Relaxed crystal structures

BaSrNiWO6 (F-43m), relaxed in r2SCAN+U:
{"group": "F-43m", "cell": {"a": 7.997}, "sites": [["Ba", "4a", 0, 0, 0], ["Sr", "4b", 0.5, 0.5, 0.5], ["Ni", "4c", 0.25, 0.25, 0.25], ["W", "4d", 0.75, 0.75, 0.75], ["O", "24g", 0.5098, 0.25, 0.25]]}
